Relaxed crystal structures

V2O3(SO4)2 (P21/c), relaxed in r2SCAN:
{"group": "P2_1/c", "cell": {"a": 9.889, "b": 9.01, "c": 9.525, "beta": 105.18}, "sites": [["V", "4e", 0.1689, 0.1292, 0.3582], ["V", "4e", 0.3221, 0.6253, 0.1219], ["S", "4e", 0.0265, 0.7146, 0.927], ["S", "4e", 0.3971, 0.5755, 0.7889], ["O", "4e", 0.0034, 0.5716, 0.8562], ["O", "4e", 0.025, 0.1598, 0.174], ["O", "4e", 0.042, 0.2297, 0.4518], ["O", "4e", 0.1785, 0.7448, 0.9897], ["O", "4e", 0.2507, 0.5153, 0.7484], ["O", "4e", 0.254, 0.6089, 0.2506], ["O", "4e", 0.2586, 0.0374, 0.5207], ["O", "4e", 0.2673, 0.2373, 0.8543], ["O", "4e", 0.409, 0.6773, 0.6701], ["O", "4e", 0.4307, 0.6481, 0.9292], ["O", "4e", 0.4923, 0.0506, 0.2834]]}

TiVO4 (P42/m), relaxed in r2SCAN:
{"group": "P4_2/m", "cell": {"a": 10.116, "c": 2.903}, "sites": [["V", "4j", 0.8655, 0.1768, 0], ["Ti", "4j", 0.3223, 0.3579, 0], ["O", "4j", 0.6606, 0.2048, 0], ["O", "4j", 0.292, 0.1503, 0], ["O", "4j", 0.0449, 0.1577, 0], ["O", "4j", 0.3343, 0.5425, 0]]}

VP2O6 (C2/c), relaxed in r2SCAN:
{"group": "C2/c", "cell": {"a": 9.898, "b": 8.859, "c": 4.98, "beta": 107.24}, "sites": [["P", "8f", 0.2908, 0.0914, 0.2661], ["V", "4e", 0, 0.9013, 0.25], ["O", "8f", 0.1319, 0.0771, 0.1724], ["O", "8f", 0.3531, 0.2442, 0.3063], ["O", "8f", 0.3531, 0.0025, 0.0486]]}

MgP2O6 (C2/c), no spin, relaxed in r2SCAN:
{"group": "C2/c", "cell": {"a": 9.679, "b": 8.826, "c": 4.993, "beta": 107.93}, "sites": [["P", "8f", 0.2878, 0.0899, 0.2596], ["Mg", "4e", 0, 0.8901, 0.25], ["O", "8f", 0.1255, 0.0714, 0.1591], ["O", "8f", 0.3516, 0.2437, 0.3014], ["O", "8f", 0.3534, 0.0023, 0.045]]}

Na3V(SO4)3 (R-3), relaxed in r2SCAN:
{"group": "R-3", "cell": {"a": 13.455, "c": 8.884}, "sites": [["V", "3a", 0, 0, 0], ["V", "3b", 0, 0, 0.5], ["S", "18f", 0.1953, 0.0432, 0.2634], ["Na", "18f", 0.2869, 0.0614, 0.8072], ["O", "18f", 0.1437, 0.0616, 0.1234], ["O", "18f", 0.0991, -0.0338, 0.3677], ["O", "18f", 0.2693, 0.1554, 0.3286], ["O", "18f", 0.253, -0.0219, 0.2284]]}

Li3V(SO4)3 (P-1), relaxed in r2SCAN:
{"group": "P-1", "cell": {"a": 7.756, "b": 7.912, "c": 8.835, "alpha": 112.93, "beta": 106.4, "gamma": 102.79}, "sites": [["Li", "2i", 0.0073, 0.2112, 0.5253], ["Li", "2i", 0.2372, 0.6242, 0.0181], ["Li", "2i", 0.4273, 0.0217, 0.7301], ["V", "1a", 0, 0, 0], ["V", "1h", 0.5, 0.5, 0.5], ["S", "2i", 0.0122, 0.3944, 0.2796], ["S", "2i", 0.2616, 0.0221, 0.3696], ["S", "2i", 0.4075, 0.3027, 0.0799], ["O", "2i", 0.0355, 0.7454, 0.9152], ["O", "2i", 0.0485, 0.4464, 0.7307], ["O", "2i", 0.0777, 0.0142, 0.2509], ["O", "2i", 0.0936, 0.7105, 0.6508], ["O", "2i", 0.2239, 0.4687, 0.382], ["O", "2i", 0.2249, 0.0117, 0.523], ["O", "2i", 0.2766, 0.1255, 0.0711], ["O", "2i", 0.2984, 0.4005, 0.0086], ["O", "2i", 0.32, 0.8623, 0.2755], ["O", "2i", 0.4249, 0.2111, 0.4396], ["O", "2i", 0.4592, 0.562, 0.7251], ["O", "2i", 0.4785, 0.7704, 0.0197]]}

Ag3V(SO4)3 (P-1), relaxed in r2SCAN:
{"group": "P-1", "cell": {"a": 8.185, "b": 8.521, "c": 8.652, "alpha": 109.04, "beta": 108.45, "gamma": 107.24}, "sites": [["Ag", "2i", 0.0835, 0.6034, 0.2466], ["Ag", "2i", 0.2223, 0.0922, 0.6006], ["Ag", "2i", 0.413, 0.7826, 0.9415], ["V", "1a", 0, 0, 0], ["V", "1h", 0.5, 0.5, 0.5], ["S", "2i", 0.0313, 0.278, 0.3787], ["S", "2i", 0.2839, 0.3921, 0.0573], ["S", "2i", 0.3934, 0.0506, 0.2933], ["O", "2i", 0.0042, 0.0951, 0.2479], ["O", "2i", 0.0281, 0.2567, 0.5408], ["O", "2i", 0.1012, 0.2594, 0.038], ["O", "2i", 0.1141, 0.6687, 0.7039], ["O", "2i", 0.2217, 0.4256, 0.4321], ["O", "2i", 0.2465, 0.5458, 0.0397], ["O", "2i", 0.2694, 0.038, 0.1139], ["O", "2i", 0.2809, 0.9276, 0.3441], ["O", "2i", 0.3384, 0.3002, 0.9213], ["O", "2i", 0.4445, 0.4625, 0.2436], ["O", "2i", 0.454, 0.9918, 0.7351], ["O", "2i", 0.4794, 0.2454, 0.4404]]}

LiVO3 (C2/c), relaxed in PBEsol:
{"group": "C2/c", "cell": {"a": 10.24, "b": 8.345, "c": 5.831, "beta": 111.45}, "sites": [["V", "8f", 0.2844, 0.0948, 0.2646], ["Li", "4e", 0, 0.9202, 0.25], ["Li", "4e", 0, 0.2787, 0.25], ["O", "8f", 0.111, 0.1116, 0.1625], ["O", "8f", 0.352, 0.273, 0.278], ["O", "8f", 0.3518, -0.0304, 0.0792]]}

NaVO3 (Pbcn), relaxed in r2SCAN:
{"group": "Pbcn", "cell": {"a": 10.053, "b": 9.437, "c": 5.887}, "sites": [["Na", "4c", 0, 0.0898, 0.75], ["Na", "4c", 0, 0.2824, 0.25], ["V", "8d", 0.2905, 0.0892, 0.0917], ["O", "8d", 0.1267, 0.0998, 0.0914], ["O", "8d", 0.3557, 0.2478, 0.0874], ["O", "8d", 0.35, 0.9935, 0.3368]]}

KVO3 (Pbcn), relaxed in r2SCAN:
{"group": "Pbcn", "cell": {"a": 10.856, "b": 10.993, "c": 5.692}, "sites": [["K", "4c", 0, 0.1023, 0.75], ["K", "4c", 0, 0.3158, 0.25], ["V", "8d", 0.2866, 0.0843, 0.183], ["O", "8d", 0.1361, 0.0998, 0.17], ["O", "8d", 0.3538, 0.2155, 0.1421], ["O", "8d", 0.3387, 1.0172, 0.4552]]}

VO(OH) (I4/m), relaxed in r2SCAN:
{"group": "I4/m", "cell": {"a": 10.363, "c": 3.079}, "sites": [["V", "8h", 0.3532, 0.148, 0], ["O", "8h", 0.1577, 0.2097, 0], ["O", "8h", 0.534, 0.1644, 0], ["H", "8h", 0.0842, 0.1535, 0]]}

VO(OH) (I4/m), relaxed in PBEsol:
{"group": "I4/m", "cell": {"a": 10.383, "c": 2.921}, "sites": [["V", "8h", 0.3552, 0.1544, 0], ["O", "8h", 0.1577, 0.2025, 0], ["O", "8h", 0.5362, 0.1599, 0], ["H", "8h", 0.0906, 0.1359, 0]]}

V8O6(OH)10S (P-1), relaxed in r2SCAN:
{"group": "P-1", "cell": {"a": 7.436, "b": 7.574, "c": 6.126, "alpha": 78.15, "beta": 79.15, "gamma": 84.13}, "sites": [["S", "1a", 0, 0, 0], ["V", "2i", 0.5072, 0.8037, 0.6626], ["V", "2i", 0.5092, 0.8024, 0.1818], ["V", "2i", 0.2042, 0.5247, 0.5729], ["V", "2i", 0.1876, 0.5031, 0.0856], ["O", "2i", 0.3615, 0.0578, 0.6426], ["O", "2i", 0.371, 0.0627, 0.1395], ["O", "2i", 0.969, 0.37, 0.6614], ["O", "2i", 0.9616, 0.3593, 0.1667], ["O", "2i", 0.6815, 0.6077, 0.6861], ["O", "2i", 0.6928, 0.6122, 0.1727], ["O", "2i", 0.3651, 0.7227, 0.4741], ["O", "2i", 0.3442, 0.7238, 0.9804], ["H", "2i", 0.2299, 0.0565, 0.7062], ["H", "2i", 0.2388, 0.058, 0.1424], ["H", "2i", 0.9874, 0.2403, 0.7233], ["H", "2i", 0.9797, 0.231, 0.1503], ["H", "2i", 0.2424, 0.8201, 0.9836]]}

Na3V(SO4)3 (R3c), relaxed in r2SCAN:
{"group": "R3c", "cell": {"a": 13.403, "c": 8.974}, "sites": [["V", "6a", 0, 0, -0.001], ["S", "18b", 0.1933, 0.0423, 0.2645], ["Na", "18b", 0.2278, -0.0551, 0.6831], ["O", "18b", 0.1399, 0.0644, 0.1299], ["O", "18b", 0.0975, -0.0388, 0.3665], ["O", "18b", 0.2669, 0.1535, 0.3334], ["O", "18b", 0.2545, -0.0167, 0.216]]}

NaVO3 (C2/c), relaxed in PBEsol:
{"group": "C2/c", "cell": {"a": 10.643, "b": 9.552, "c": 5.894, "beta": 109.87}, "sites": [["V", "8f", 0.2926, 0.0882, 0.2709], ["Na", "4e", 0, 0.9102, 0.25], ["Na", "4e", 0, 0.2809, 0.25], ["O", "8f", 0.1278, 0.0991, 0.1685], ["O", "8f", 0.3579, 0.245, 0.3247], ["O", "8f", 0.3513, 0.0001, 0.0562]]}
